Relaxed surfaces of EuTiO3 (I4/mcm)

Miller indices refer to the conventional cell with roughly a = 5.5 Å, c = 7.8 Å. A slab's termination, or an adsorbate's site, needn't be the most stable one. Unless it was free, the lattice is the bulk crystal's, which may come from another functional.

A (100) slab (6 Eu, 18 O and 6 Ti atoms), relaxed in RPBE:
30
Lattice="5.5624 0 0 0 7.9831 0 0 0 23.308" pbc="T T F"
O 1.66 0 7.877
O 3.903 3.991 7.877
Eu 2.781 1.996 8.847
Eu 2.781 5.987 8.847
O 0 1.996 8.897
O 0 5.987 8.897
Ti 0.217 0 8.959
Ti 5.345 3.991 8.959
O 3.858 0 9.928
O 1.704 3.991 9.928
O 1.09 0 10.604
O 4.472 3.991 10.604
Ti 2.781 0 11.654
Eu 0 1.996 11.654
O 2.781 1.996 11.654
Ti 2.781 3.992 11.654
Eu 0 5.987 11.654
O 2.781 5.987 11.654
O 4.472 0 12.704
O 1.09 3.991 12.704
O 1.704 0 13.38
O 3.858 3.991 13.38
Ti 5.345 0 14.349
Ti 0.217 3.991 14.349
O 0 1.996 14.411
O 0 5.987 14.411
Eu 2.781 1.996 14.461
Eu 2.781 5.987 14.461
O 3.903 0 15.431
O 1.66 3.991 15.431

A (100) slab with N added as an adsorbate (6 Eu, 1 N, 18 O and 6 Ti atoms), relaxed in RPBE with the first 18 atoms held:
31
Lattice="5.5624 0 0 0 7.9831 0 0 0 23.308" pbc="T T F"
O 1.66 0 6.627
O 3.903 3.991 6.627
O 0 1.996 7.647
Eu 2.781 1.996 7.597
O 0 5.987 7.647
Eu 2.781 5.987 7.597
Ti 0.217 0 7.709
Ti 5.345 3.991 7.709
O 3.858 0 8.678
O 1.704 3.991 8.678
O 1.09 0 9.354
O 4.472 3.991 9.354
Ti 2.781 0 10.404
Eu 0 1.996 10.404
O 2.781 1.996 10.404
Ti 2.781 3.992 10.404
Eu 0 5.987 10.404
O 2.781 5.987 10.404
O 1.07 3.991 11.371
O 4.376 7.982 11.462
O 3.791 3.992 12.036
O 1.713 0 12.196
O 5.448 2.096 13.025
O 5.45 5.886 13.027
Ti 0.261 3.991 13.055
Ti 5.523 0 13.198
Eu 2.893 1.996 13.198
Eu 2.893 5.987 13.198
O 1.736 3.99 14.066
O 3.834 7.982 14.341
N 5.144 0 14.972
